Relaxed structures from a DFT study of interstitial O at the coincidence interface of RuAl(110) with Ta-terminated WC-type TaN(0001)

They can include metastable forms and reference structures, such as a clean host or a free molecule. Learned potentials proposed many of the starting structures, and made any amorphous part.

A slab (Al72N60ORu72Ta80), relaxed in r2SCAN with the first 64 atoms held:
285
Lattice="5.9655 8.4365 0 -11.931 8.4365 0 0 0 34.61" pbc="T T F"
N -7.121 5.087 13.635
N -4.138 9.305 13.635
N 0.288 2.91 13.717
N -2.124 4.574 13.695
N 0.577 5.854 13.723
N -4.454 6.329 13.667
N -9.497 6.762 13.686
N 3.271 7.128 13.717
N -1.829 7.568 13.686
N -6.803 8.029 13.68
N 0.858 8.792 13.695
N -9.223 9.69 13.701
N 3.56 10.072 13.723
N -1.472 10.547 13.667
N -6.514 10.981 13.686
N 1.154 11.786 13.686
N -3.82 12.247 13.68
N -8.938 12.615 13.714
N -6.24 13.908 13.701
N -5.955 16.833 13.714
Ta -5.48 4.962 15.148
Ta -7.744 6.663 15.117
Ta -5.074 7.925 15.134
Ta -2.498 9.18 15.148
Ta -4.761 10.881 15.117
Ta -2.091 12.143 15.134
Ta -0.699 1.495 15.214
Ta -3.192 3.158 15.166
Ta -0.463 4.375 15.161
Ta 2.284 5.713 15.214
Ta -2.798 6.119 15.161
Ta -0.21 7.376 15.166
Ta -10.173 8.265 15.16
Ta 2.52 8.593 15.161
Ta -7.499 9.578 15.185
Ta 0.185 10.337 15.161
Ta -9.926 11.238 15.174
Ta -7.19 12.484 15.16
Ta -4.517 13.796 15.185
Ta -6.944 15.456 15.174
Ru -2.602 7.623 17.318
Ru 0.381 11.841 17.318
Ru 0.407 3.446 17.375
Ru -8.766 7.546 17.354
Ru -5.931 7.513 17.41
Ru 3.39 7.664 17.375
Ru -2.948 11.731 17.41
Ru -5.783 11.764 17.354
Ru -8.652 11.877 17.371
Ru -5.669 16.095 17.371
Ru -2.416 3.528 17.461
Ru 0.566 7.746 17.461
Al -7.264 5.331 17.554
Al -4.137 5.532 17.618
Al -1.043 5.674 17.604
Al -4.282 9.549 17.554
Al -10.13 9.738 17.606
Al -1.155 9.75 17.618
Al 1.939 9.892 17.604
Al -7.148 13.956 17.606
Al -1.139 1.342 17.839
Al 1.844 5.56 17.839
Al -7.227 9.692 17.823
Al -4.244 13.91 17.823
O -8.953 12.623 5.346
Ta -0.695 1.525 6.524
Ta -3.08 3.205 6.514
Ta -0.427 4.475 6.531
Ta -5.459 4.9 6.503
Ta 2.289 5.74 6.505
Ta -2.777 6.168 6.509
Ta -7.847 6.587 6.502
Ta -0.095 7.427 6.516
Ta -5.155 7.856 6.501
Ta -10.234 8.276 6.517
Ta 2.587 8.69 6.519
Ta -2.473 9.123 6.498
Ta -7.538 9.512 6.52
Ta 0.209 10.382 6.509
Ta -4.862 10.809 6.505
Ta -9.933 11.236 6.498
Ta -2.177 12.076 6.501
Ta -7.255 12.494 6.498
Ta -4.568 13.759 6.509
Ta -6.939 15.469 6.532
N 0.302 2.92 7.987
N -2.078 4.614 7.983
N 0.604 5.887 7.987
N -4.462 6.311 7.972
N 3.278 7.148 7.989
N -1.781 7.572 7.976
N -6.852 8.005 7.971
N 0.9 8.835 7.983
N -4.164 9.265 7.968
N -9.248 9.681 7.981
N 3.583 10.097 7.988
N -1.48 10.528 7.971
N -6.548 10.957 7.975
N 1.202 11.789 7.978
N -3.865 12.219 7.971
N -8.945 12.632 7.987
N -1.182 13.484 7.97
N -6.254 13.896 7.982
N -3.571 15.169 7.976
N -5.966 16.845 7.988
Ta -0.692 1.522 9.401
Ta -3.074 3.21 9.391
Ta -0.388 4.473 9.396
Ta -5.455 4.907 9.375
Ta 2.29 5.745 9.4
Ta -2.773 6.167 9.383
Ta -7.841 6.6 9.375
Ta -0.092 7.429 9.391
Ta -5.156 7.865 9.373
Ta -10.234 8.28 9.391
Ta 2.589 8.693 9.397
Ta -2.473 9.124 9.374
Ta -7.546 9.555 9.384
Ta 0.208 10.386 9.383
Ta -4.857 10.819 9.375
Ta -9.939 11.226 9.396
Ta -2.172 12.082 9.373
Ta -7.246 12.499 9.39
Ta -4.561 13.768 9.384
Ta -6.957 15.444 9.397
N 0.3 2.921 10.847
N -2.085 4.61 10.834
N -7.142 5.055 10.812
N 0.601 5.873 10.844
N -4.461 6.314 10.817
N 3.281 7.139 10.847
N -1.784 7.57 10.825
N -6.844 8.015 10.819
N 0.896 8.829 10.836
N -4.16 9.273 10.812
N -9.233 9.688 10.837
N 3.582 10.091 10.843
N -1.479 10.532 10.818
N -6.551 10.958 10.828
N 1.199 11.789 10.826
N -3.861 12.232 10.82
N -8.943 12.635 10.842
N -6.249 13.904 10.838
N -3.568 15.175 10.827
N -5.961 16.852 10.845
Ta -7.831 6.614 12.25
Ta -0.701 1.51 12.303
Ta -3.089 3.194 12.278
Ta -0.406 4.462 12.286
Ta -5.453 4.913 12.257
Ta 2.282 5.729 12.303
Ta -2.781 6.159 12.268
Ta -0.107 7.413 12.278
Ta -5.145 7.877 12.251
Ta -10.227 8.287 12.277
Ta 2.577 8.681 12.286
Ta -2.47 9.132 12.256
Ta -7.533 9.563 12.28
Ta 0.201 10.377 12.268
Ta -4.848 10.832 12.25
Ta -9.938 11.224 12.285
Ta -2.162 12.095 12.251
Ta -7.245 12.505 12.277
Ta -4.55 13.781 12.28
Ta -6.955 15.442 12.286
Al -4.138 3.451 19.609
Ru -5.681 5.507 19.606
Ru -2.642 5.546 19.636
Al -4.176 7.596 19.6
Al -1.155 7.67 19.609
Ru -2.698 9.726 19.606
Ru 0.341 9.764 19.636
Al -1.193 11.814 19.6
Ru 0.362 1.301 19.729
Al -1.113 3.432 19.714
Al 1.817 3.441 19.679
Ru 3.344 5.519 19.73
Ru 0.319 5.558 19.703
Al -10.144 7.586 19.671
Al -7.214 7.598 19.697
Al 1.87 7.65 19.714
Al 4.8 7.66 19.679
Ru -8.698 9.728 19.715
Ru -5.662 9.685 19.665
Ru 3.301 9.776 19.703
Al -7.161 11.804 19.671
Al -4.231 11.816 19.697
Ru -5.715 13.947 19.715
Ru -2.679 13.904 19.665
Al -4.165 5.522 21.743
Ru -2.668 7.632 21.739
Al -1.182 9.74 21.743
Ru 0.315 11.85 21.739
Al -1.165 1.313 21.815
Ru -2.672 3.421 21.77
Ru 0.326 3.425 21.802
Al -7.143 5.504 21.776
Al -1.186 5.529 21.799
Al 1.818 5.531 21.815
Ru -8.65 7.61 21.789
Ru -5.655 7.614 21.761
Ru 0.311 7.639 21.77
Ru 3.309 7.643 21.802
Al -7.153 9.719 21.794
Al -4.16 9.722 21.776
Al 1.797 9.747 21.799
Ru -8.635 11.84 21.795
Ru -5.667 11.828 21.789
Ru -2.672 11.832 21.761
Al -4.17 13.937 21.794
Ru -5.653 16.058 21.795
Al -10.131 9.734 21.854
Al -7.148 13.952 21.854
Ru 0.308 1.304 23.931
Al -4.169 3.409 23.87
Al -1.181 3.418 23.89
Al 1.809 3.41 23.908
Ru -5.648 5.518 23.886
Ru -2.681 5.52 23.892
Ru 0.314 5.526 23.91
Ru 3.291 5.522 23.931
Al -10.13 7.625 23.904
Al -7.145 7.619 23.882
Al -4.157 7.629 23.864
Al -1.186 7.628 23.87
Al 1.802 7.636 23.89
Al 4.792 7.628 23.908
Ru -8.629 9.73 23.923
Ru -5.655 9.728 23.899
Ru -2.665 9.737 23.886
Ru 0.302 9.739 23.892
Ru 3.296 9.744 23.909
Al -7.148 11.843 23.904
Al -4.162 11.837 23.882
Al -1.174 11.847 23.864
Ru -5.647 13.949 23.923
Ru -2.672 13.947 23.899
Al -1.186 1.302 26.022
Ru -2.675 3.414 25.984
Ru 0.309 3.412 25.997
Al -7.143 5.517 25.995
Al -4.165 5.518 25.998
Al -1.182 5.521 26.002
Al 1.797 5.52 26.023
Ru -8.633 7.623 25.993
Ru -5.65 7.624 25.978
Ru -2.673 7.627 25.975
Ru 0.307 7.633 25.984
Ru 3.292 7.63 25.997
Al -10.124 9.737 26.025
Al -7.14 9.735 26.015
Al -4.16 9.735 25.995
Al -1.182 9.737 25.998
Al 1.801 9.739 26.002
Ru -8.635 11.846 26.004
Ru -5.65 11.842 25.993
Ru -2.668 11.842 25.978
Ru 0.31 11.845 25.975
Al -7.141 13.955 26.025
Al -4.157 13.953 26.015
Ru -5.652 16.065 26.004
Ru 0.309 1.302 28.111
Al -4.167 3.413 28.069
Al -1.187 3.41 28.077
Al 1.8 3.411 28.087
Ru -5.654 5.521 28.089
Ru -2.674 5.522 28.091
Ru 0.303 5.522 28.104
Ru 3.291 5.521 28.111
Al -10.121 7.633 28.086
Al -7.137 7.634 28.073
Al -4.161 7.629 28.066
Al -1.184 7.632 28.069
Al 1.795 7.628 28.077
Al 4.783 7.629 28.087
Ru -8.629 9.74 28.11
Ru -5.644 9.739 28.097
Ru -2.672 9.739 28.089
Ru 0.309 9.741 28.091
Ru 3.286 9.74 28.104
Al -1.178 11.848 28.066
Al -7.139 11.851 28.086
Al -4.154 11.852 28.073
Ru -5.647 13.958 28.11
Ru -2.661 13.958 28.097

A slab (Al72N60ORu72Ta80), relaxed in r2SCAN with the first 64 atoms held:
285
Lattice="5.9655 8.4365 0 -11.931 8.4365 0 0 0 34.61" pbc="T T F"
N -7.121 5.087 13.635
N -4.138 9.305 13.635
N 0.288 2.91 13.717
N -2.124 4.574 13.695
N 0.577 5.854 13.723
N -4.454 6.329 13.667
N -9.497 6.762 13.686
N 3.271 7.128 13.717
N -1.829 7.568 13.686
N -6.803 8.029 13.68
N 0.858 8.792 13.695
N -9.223 9.69 13.701
N 3.56 10.072 13.723
N -1.472 10.547 13.667
N -6.514 10.981 13.686
N 1.154 11.786 13.686
N -3.82 12.247 13.68
N -8.938 12.615 13.714
N -6.24 13.908 13.701
N -5.955 16.833 13.714
Ta -5.48 4.962 15.148
Ta -7.744 6.663 15.117
Ta -5.074 7.925 15.134
Ta -2.498 9.18 15.148
Ta -4.761 10.881 15.117
Ta -2.091 12.143 15.134
Ta -0.699 1.495 15.214
Ta -3.192 3.158 15.166
Ta -0.463 4.375 15.161
Ta 2.284 5.713 15.214
Ta -2.798 6.119 15.161
Ta -0.21 7.376 15.166
Ta -10.173 8.265 15.16
Ta 2.52 8.593 15.161
Ta -7.499 9.578 15.185
Ta 0.185 10.337 15.161
Ta -9.926 11.238 15.174
Ta -7.19 12.484 15.16
Ta -4.517 13.796 15.185
Ta -6.944 15.456 15.174
Ru -2.602 7.623 17.318
Ru 0.381 11.841 17.318
Ru 0.407 3.446 17.375
Ru -8.766 7.546 17.354
Ru -5.931 7.513 17.41
Ru 3.39 7.664 17.375
Ru -2.948 11.731 17.41
Ru -5.783 11.764 17.354
Ru -8.652 11.877 17.371
Ru -5.669 16.095 17.371
Ru -2.416 3.528 17.461
Ru 0.566 7.746 17.461
Al -7.264 5.331 17.554
Al -4.137 5.532 17.618
Al -1.043 5.674 17.604
Al -4.282 9.549 17.554
Al -10.13 9.738 17.606
Al -1.155 9.75 17.618
Al 1.939 9.892 17.604
Al -7.148 13.956 17.606
Al -1.139 1.342 17.839
Al 1.844 5.56 17.839
Al -7.227 9.692 17.823
Al -4.244 13.91 17.823
O -3.082 7.675 5.437
Ta -0.682 1.519 6.522
Ta -3.09 3.159 6.518
Ta -0.395 4.462 6.519
Ta -5.487 4.855 6.515
Ta 2.292 5.742 6.534
Ta -2.84 6.019 6.478
Ta -7.849 6.607 6.503
Ta -0.035 7.408 6.513
Ta -5.208 7.86 6.456
Ta -10.233 8.289 6.518
Ta 2.588 8.674 6.528
Ta -2.513 9.25 6.474
Ta -7.547 9.552 6.511
Ta 0.19 10.361 6.509
Ta -4.89 10.86 6.52
Ta -9.935 11.232 6.516
Ta -2.201 12.109 6.507
Ta -7.26 12.514 6.513
Ta -4.577 13.789 6.511
Ta -6.952 15.454 6.522
N 0.304 2.926 7.991
N -2.073 4.592 7.987
N 0.607 5.875 7.99
N -4.468 6.286 7.957
N -9.535 6.743 7.979
N 3.289 7.145 8
N -1.77 7.568 7.955
N -6.836 8.004 7.952
N 0.904 8.823 7.983
N -4.166 9.285 7.956
N -9.236 9.688 7.985
N 3.584 10.088 7.993
N -1.477 10.535 7.977
N -6.559 10.964 7.982
N 1.194 11.769 7.979
N -3.874 12.239 7.978
N -8.944 12.635 7.992
N -1.191 13.483 7.974
N -6.26 13.913 7.991
N -5.957 16.855 7.994
Ta -0.689 1.522 9.403
Ta -3.075 3.202 9.394
Ta -0.391 4.469 9.398
Ta -5.458 4.9 9.377
Ta 2.293 5.741 9.407
Ta -2.771 6.163 9.368
Ta -7.84 6.603 9.375
Ta -0.097 7.425 9.385
Ta -5.153 7.863 9.357
Ta -10.23 8.286 9.394
Ta 2.592 8.688 9.403
Ta -2.472 9.123 9.363
Ta -7.543 9.555 9.384
Ta 0.207 10.38 9.385
Ta -4.861 10.826 9.379
Ta -9.935 11.23 9.398
Ta -2.176 12.085 9.378
Ta -7.251 12.505 9.394
Ta -4.563 13.778 9.389
Ta -6.953 15.451 9.402
N 0.3 2.922 10.847
N -2.087 4.609 10.832
N -7.144 5.056 10.811
N 0.598 5.872 10.844
N -4.461 6.315 10.808
N -9.531 6.741 10.829
N -1.787 7.569 10.813
N -6.839 8.015 10.813
N 0.894 8.826 10.836
N -4.16 9.271 10.803
N -9.23 9.689 10.838
N 3.583 10.089 10.846
N -1.481 10.53 10.816
N -6.551 10.959 10.828
N 1.198 11.785 10.826
N -3.862 12.235 10.822
N -8.943 12.635 10.848
N -6.249 13.908 10.841
N -5.959 16.854 10.848
N 3.282 7.14 10.851
Ta -5.144 7.876 12.246
Ta -0.7 1.511 12.305
Ta -3.09 3.194 12.279
Ta -0.406 4.463 12.286
Ta -5.453 4.913 12.256
Ta 2.281 5.729 12.305
Ta -2.782 6.158 12.262
Ta -7.829 6.615 12.25
Ta -0.108 7.412 12.276
Ta -10.226 8.288 12.279
Ta 2.576 8.68 12.288
Ta -2.471 9.131 12.252
Ta -7.532 9.563 12.28
Ta 0.2 10.376 12.268
Ta -4.848 10.832 12.25
Ta -9.937 11.225 12.287
Ta -2.163 12.094 12.252
Ta -7.244 12.506 12.279
Ta -4.55 13.782 12.282
Ta -6.955 15.443 12.288
Al -4.138 3.452 19.609
Ru -5.681 5.508 19.606
Ru -2.642 5.547 19.636
Al -4.176 7.596 19.6
Al -1.155 7.67 19.609
Ru -2.698 9.726 19.606
Ru 0.341 9.765 19.636
Al -1.193 11.815 19.6
Ru 0.362 1.301 19.729
Al -1.113 3.433 19.715
Al 1.817 3.442 19.68
Ru 3.344 5.52 19.73
Ru 0.319 5.558 19.703
Al -10.144 7.587 19.671
Al -7.214 7.599 19.697
Al 1.87 7.651 19.714
Al 4.8 7.661 19.68
Ru -8.698 9.729 19.715
Ru -5.662 9.686 19.665
Ru 3.301 9.777 19.703
Al -7.161 11.805 19.671
Al -4.231 11.817 19.697
Ru -5.715 13.947 19.715
Ru -2.679 13.904 19.665
Al -4.165 5.523 21.743
Ru -2.668 7.633 21.739
Al -1.182 9.742 21.743
Ru 0.315 11.851 21.739
Al -1.165 1.315 21.815
Ru -2.672 3.422 21.77
Ru 0.326 3.426 21.802
Al -7.143 5.506 21.776
Al -1.186 5.531 21.799
Al 1.818 5.533 21.815
Ru -8.65 7.611 21.789
Ru -5.655 7.615 21.761
Ru 0.31 7.64 21.77
Ru 3.309 7.644 21.802
Al -7.153 9.72 21.794
Al -4.16 9.724 21.776
Al 1.797 9.749 21.799
Ru -8.636 11.841 21.795
Ru -5.668 11.829 21.789
Ru -2.672 11.834 21.761
Al -4.17 13.938 21.794
Ru -5.653 16.059 21.795
Al -10.131 9.736 21.854
Al -7.148 13.954 21.854
Ru 0.308 1.306 23.932
Al -4.169 3.411 23.87
Al -1.181 3.42 23.89
Al 1.809 3.412 23.908
Ru -5.648 5.52 23.886
Ru -2.681 5.522 23.892
Ru 0.314 5.528 23.91
Ru 3.291 5.524 23.932
Al -10.13 7.626 23.904
Al -7.145 7.62 23.882
Al -4.157 7.631 23.864
Al -1.186 7.629 23.87
Al 1.802 7.638 23.89
Al 4.792 7.63 23.908
Ru -8.63 9.732 23.923
Ru -5.655 9.73 23.899
Ru -2.665 9.738 23.886
Ru 0.302 9.74 23.892
Ru 3.296 9.746 23.91
Al -7.148 11.845 23.904
Al -4.162 11.838 23.882
Al -1.175 11.849 23.864
Ru -2.673 13.948 23.899
Ru -5.647 13.95 23.923
Al -1.186 1.304 26.023
Ru -2.676 3.416 25.984
Ru 0.309 3.414 25.997
Al -7.143 5.519 25.995
Al -4.165 5.52 25.998
Al -1.182 5.522 26.002
Al 1.797 5.522 26.023
Ru -8.633 7.625 25.993
Ru -5.651 7.626 25.978
Ru -2.673 7.629 25.975
Ru 0.307 7.634 25.984
Ru 3.292 7.632 25.997
Al -10.124 9.739 26.025
Al -7.14 9.737 26.015
Al -4.16 9.737 25.995
Al -1.182 9.738 25.998
Al 1.801 9.74 26.002
Ru -8.635 11.848 26.004
Ru -5.65 11.843 25.993
Ru -2.668 11.844 25.978
Ru 0.31 11.847 25.975
Al -7.141 13.957 26.025
Al -4.158 13.955 26.015
Ru -5.652 16.067 26.004
Ru 0.309 1.301 28.111
Al -4.168 3.411 28.069
Al -1.188 3.408 28.077
Al 1.8 3.409 28.087
Ru -5.655 5.519 28.089
Ru -2.674 5.521 28.091
Ru 0.303 5.52 28.104
Ru 3.291 5.519 28.111
Al -10.122 7.631 28.086
Al -7.137 7.632 28.073
Al -4.161 7.627 28.066
Al -1.185 7.629 28.069
Al 1.795 7.626 28.077
Al 4.783 7.627 28.087
Ru -8.63 9.738 28.11
Ru -5.644 9.738 28.097
Ru -2.672 9.737 28.089
Ru 0.308 9.739 28.091
Ru 3.285 9.738 28.104
Al -7.139 11.849 28.086
Al -1.178 11.845 28.066
Al -4.154 11.85 28.073
Ru -5.647 13.956 28.11
Ru -2.661 13.956 28.097

A slab (Al72N60ORu72Ta80), relaxed in r2SCAN with the first 64 atoms held:
285
Lattice="5.9655 8.4365 0 -11.931 8.4365 0 0 0 34.61" pbc="T T F"
N -7.121 5.087 13.635
N -4.138 9.305 13.635
N 0.288 2.91 13.717
N -2.124 4.574 13.695
N 0.577 5.854 13.723
N -4.454 6.329 13.667
N -9.497 6.762 13.686
N 3.271 7.128 13.717
N -1.829 7.568 13.686
N -6.803 8.029 13.68
N 0.858 8.792 13.695
N -9.223 9.69 13.701
N 3.56 10.072 13.723
N -1.472 10.547 13.667
N -6.514 10.981 13.686
N 1.154 11.786 13.686
N -3.82 12.247 13.68
N -8.938 12.615 13.714
N -6.24 13.908 13.701
N -5.955 16.833 13.714
Ta -5.48 4.962 15.148
Ta -7.744 6.663 15.117
Ta -5.074 7.925 15.134
Ta -2.498 9.18 15.148
Ta -4.761 10.881 15.117
Ta -2.091 12.143 15.134
Ta -0.699 1.495 15.214
Ta -3.192 3.158 15.166
Ta -0.463 4.375 15.161
Ta 2.284 5.713 15.214
Ta -2.798 6.119 15.161
Ta -0.21 7.376 15.166
Ta -10.173 8.265 15.16
Ta 2.52 8.593 15.161
Ta -7.499 9.578 15.185
Ta 0.185 10.337 15.161
Ta -9.926 11.238 15.174
Ta -7.19 12.484 15.16
Ta -4.517 13.796 15.185
Ta -6.944 15.456 15.174
Ru -2.602 7.623 17.318
Ru 0.381 11.841 17.318
Ru 0.407 3.446 17.375
Ru -8.766 7.546 17.354
Ru -5.931 7.513 17.41
Ru 3.39 7.664 17.375
Ru -2.948 11.731 17.41
Ru -5.783 11.764 17.354
Ru -8.652 11.877 17.371
Ru -5.669 16.095 17.371
Ru -2.416 3.528 17.461
Ru 0.566 7.746 17.461
Al -7.264 5.331 17.554
Al -4.137 5.532 17.618
Al -1.043 5.674 17.604
Al -4.282 9.549 17.554
Al -10.13 9.738 17.606
Al -1.155 9.75 17.618
Al 1.939 9.892 17.604
Al -7.148 13.956 17.606
Al -1.139 1.342 17.839
Al 1.844 5.56 17.839
Al -7.227 9.692 17.823
Al -4.244 13.91 17.823
Ta -0.691 1.522 6.522
Ta -3.074 3.207 6.514
Ta -0.391 4.473 6.52
Ta -5.459 4.899 6.502
Ta 2.292 5.741 6.522
Ta -2.775 6.161 6.508
Ta -7.848 6.593 6.503
Ta -0.091 7.425 6.514
Ta -5.162 7.855 6.5
Ta -10.237 8.279 6.515
Ta 2.591 8.691 6.52
Ta -2.476 9.117 6.502
Ta -7.552 9.546 6.509
Ta 0.208 10.379 6.508
Ta -4.865 10.811 6.503
Ta -9.939 11.228 6.521
Ta -2.179 12.074 6.5
Ta -7.254 12.497 6.515
Ta -4.569 13.764 6.509
Ta -6.956 15.446 6.521
N 0.303 2.928 7.991
N -2.081 4.614 7.983
N 0.602 5.879 7.989
N -4.464 6.308 7.97
N 3.286 7.146 7.991
N -1.781 7.57 7.976
N -6.851 8.002 7.971
N 0.902 8.832 7.983
N -4.166 9.265 7.968
N -9.24 9.685 7.984
N 3.585 10.097 7.989
N -1.481 10.527 7.97
N -6.555 10.953 7.977
N 1.202 11.788 7.976
N -3.868 12.22 7.971
N -8.943 12.634 7.989
N -1.183 13.483 7.968
N -6.258 13.903 7.984
N -3.572 15.171 7.977
N -5.961 16.852 7.989
Ta -0.691 1.524 9.401
Ta -3.075 3.209 9.39
Ta -0.392 4.474 9.397
Ta -5.456 4.905 9.374
Ta 2.292 5.742 9.401
Ta -2.774 6.166 9.381
Ta -7.841 6.6 9.374
Ta -0.092 7.428 9.39
Ta -5.157 7.863 9.372
Ta -10.232 8.282 9.391
Ta 2.591 8.692 9.397
Ta -2.473 9.124 9.374
Ta -7.545 9.551 9.384
Ta 0.209 10.384 9.381
Ta -4.859 10.818 9.374
Ta -9.936 11.23 9.397
Ta -2.174 12.081 9.372
Ta -7.249 12.5 9.391
Ta -4.562 13.769 9.384
Ta -6.953 15.448 9.397
N 0.299 2.922 10.847
N -2.086 4.61 10.835
N -7.143 5.055 10.812
N 0.6 5.873 10.844
N -4.462 6.313 10.817
N 3.282 7.14 10.847
N -1.784 7.57 10.825
N -6.844 8.014 10.819
N 0.896 8.828 10.835
N -4.16 9.273 10.811
N -9.232 9.688 10.838
N 3.583 10.091 10.844
N -1.479 10.532 10.817
N -6.551 10.957 10.828
N 1.199 11.788 10.825
N -3.861 12.232 10.819
N -8.943 12.635 10.845
N -6.249 13.906 10.838
N -3.568 15.175 10.828
N -5.96 16.853 10.845
Ta -7.831 6.614 12.25
Ta -4.848 10.832 12.25
Ta -0.7 1.511 12.303
Ta -3.09 3.194 12.278
Ta -0.406 4.463 12.286
Ta -5.453 4.913 12.256
Ta 2.282 5.729 12.303
Ta -2.781 6.158 12.267
Ta -0.107 7.413 12.278
Ta -5.145 7.876 12.25
Ta -10.227 8.287 12.277
Ta 2.577 8.681 12.286
Ta -2.47 9.131 12.256
Ta -7.533 9.563 12.28
Ta 0.201 10.377 12.267
Ta -9.938 11.224 12.286
Ta -2.163 12.094 12.25
Ta -7.244 12.505 12.277
Ta -4.55 13.781 12.28
Ta -6.955 15.442 12.286
Al -4.136 3.451 19.61
Ru -5.68 5.506 19.604
Ru -2.641 5.545 19.635
Al -4.175 7.594 19.599
Al -1.155 7.668 19.61
Ru -2.698 9.724 19.608
Ru 0.34 9.763 19.638
Al -1.193 11.813 19.597
Ru 0.361 1.3 19.729
Al -1.112 3.432 19.715
Al 1.817 3.441 19.68
Ru 3.344 5.518 19.73
Ru 0.319 5.557 19.702
Al -10.145 7.585 19.67
Al -7.214 7.596 19.695
Al 1.87 7.65 19.715
Al 4.799 7.659 19.679
Ru -8.698 9.727 19.715
Ru -5.662 9.684 19.666
Ru 3.301 9.775 19.704
Al -7.163 11.804 19.672
Al -4.232 11.815 19.699
Ru -5.716 13.945 19.715
Ru -2.679 13.902 19.663
Al -4.165 5.519 21.739
Ru -2.668 7.63 21.739
Al -1.182 9.737 21.749
Ru 0.314 11.846 21.737
Al -1.164 1.31 21.817
Ru -2.669 3.418 21.773
Ru 0.327 3.423 21.805
Al -7.144 5.501 21.773
Al -1.183 5.528 21.797
Al 1.817 5.53 21.815
Ru -8.65 7.606 21.786
Ru -5.656 7.611 21.759
Ru 0.31 7.637 21.772
Ru 3.308 7.641 21.803
Al -7.155 9.716 21.794
Al -4.16 9.72 21.777
Al 1.797 9.745 21.802
Ru -8.638 11.837 21.797
Ru -5.672 11.823 21.79
Ru -2.67 11.827 21.758
Al -4.17 13.932 21.791
Ru -5.653 16.054 21.792
Al -10.132 9.732 21.853
Al -7.15 13.95 21.855
Ru 0.31 1.305 23.931
Al -4.168 3.406 23.866
Al -1.171 3.416 23.9
Al 1.807 3.408 23.922
Ru -5.65 5.511 23.88
Ru -2.68 5.517 23.886
Ru 0.314 5.523 23.912
Ru 3.288 5.517 23.932
Al -10.129 7.622 23.893
Al -7.149 7.612 23.88
Al -4.161 7.623 23.861
Al -1.185 7.625 23.87
Al 1.801 7.633 23.891
Al 4.796 7.623 23.904
Ru -8.632 9.729 23.921
Ru -5.656 9.722 23.898
Ru -2.668 9.731 23.894
Ru 0.303 9.736 23.901
Ru 3.296 9.742 23.911
Al -7.159 11.84 23.909
Al -4.161 11.83 23.876
Al -1.176 11.841 23.864
Ru -5.645 13.942 23.918
Ru -2.672 13.938 23.894
Al -1.178 1.308 26.01
Ru -2.671 3.418 25.977
Ru 0.321 3.411 26.041
Al -7.144 5.506 25.992
Al -4.167 5.517 25.986
Al -1.184 5.524 25.993
Al 1.798 5.534 26.025
Ru -8.64 7.619 25.999
Ru -5.655 7.612 25.972
Ru -2.68 7.627 25.969
Ru 0.305 7.638 25.982
Ru 3.297 7.632 25.986
Al -10.122 9.733 26.011
Al -7.149 9.728 26
Al -4.177 9.728 26.009
Al -1.185 9.736 26.012
Al 1.814 9.737 26.018
Ru -8.648 11.837 26.044
Ru -5.658 11.834 25.978
Ru -2.673 11.832 25.975
Ru 0.318 11.84 25.971
Al -4.16 13.932 26.011
Al -7.14 13.952 26.011
Ru -5.64 16.069 26.004
Al -4.138 3.384 28.072
Al -1.196 3.452 28.062
Al 1.799 3.623 28.138
Ru -5.635 5.495 28.082
Ru -2.685 5.543 28.082
Ru 0.266 5.612 28.102
Ru 3.331 5.595 28.108
Al -10.114 7.509 28.055
Al -7.151 7.558 28.076
Al -4.182 7.643 28.067
Al 4.83 7.63 28.087
Al -1.22 7.679 28.071
Al 1.817 7.668 28.087
Ru -5.725 9.707 28.092
Ru -2.698 9.75 28.096
Ru 0.322 9.74 28.098
Ru 3.361 9.734 28.1
Al -4.197 11.811 28.08
Al -1.161 11.82 28.063
Al -7.144 11.859 28.062
Ru -5.663 13.924 28.105
Ru -2.66 13.886 28.092
Ru 0.35 1.263 28.155
Ru -8.647 9.668 28.156
O -10.106 10.601 29.18
